Relaxed crystal structures

PaTl3 (Pm-3m), relaxed in r2SCAN:
{"group": "Pm-3m", "cell": {"a": 4.744}, "sites": [["Pa", "1a", 0, 0, 0], ["Tl", "3c", 0, 0.5, 0.5]]}

ZrTl3 (Pm-3m), relaxed in r2SCAN:
{"group": "Pm-3m", "cell": {"a": 4.602}, "sites": [["Zr", "1a", 0, 0, 0], ["Tl", "3c", 0, 0.5, 0.5]]}

MgTl3 (Pm-3m), relaxed in r2SCAN:
{"group": "Pm-3m", "cell": {"a": 4.769}, "sites": [["Mg", "1a", 0, 0, 0], ["Tl", "3c", 0, 0.5, 0.5]]}

Tl3As (Pm-3m), relaxed in r2SCAN:
{"group": "Pm-3m", "cell": {"a": 4.812}, "sites": [["As", "1a", 0, 0, 0], ["Tl", "3c", 0, 0.5, 0.5]]}

AuTl3 (Pm-3m), relaxed in r2SCAN:
{"group": "Pm-3m", "cell": {"a": 4.739}, "sites": [["Au", "1a", 0, 0, 0], ["Tl", "3c", 0, 0.5, 0.5]]}

AgTl3 (Pm-3m), relaxed in r2SCAN:
{"group": "Pm-3m", "cell": {"a": 4.732}, "sites": [["Ag", "1a", 0, 0, 0], ["Tl", "3c", 0, 0.5, 0.5]]}

LaTl3 (Pm-3m), relaxed in r2SCAN:
{"group": "Pm-3m", "cell": {"a": 4.859}, "sites": [["La", "1a", 0, 0, 0], ["Tl", "3c", 0, 0.5, 0.5]]}

LuTl3B (Pm-3m), relaxed in r2SCAN:
{"group": "Pm-3m", "cell": {"a": 4.957}, "sites": [["Lu", "1a", 0, 0, 0], ["Tl", "3c", 0, 0.5, 0.5], ["B", "1b", 0.5, 0.5, 0.5]]}

CdTl3 (Pm-3m), relaxed in r2SCAN:
{"group": "Pm-3m", "cell": {"a": 4.831}, "sites": [["Cd", "1a", 0, 0, 0], ["Tl", "3c", 0, 0.5, 0.5]]}
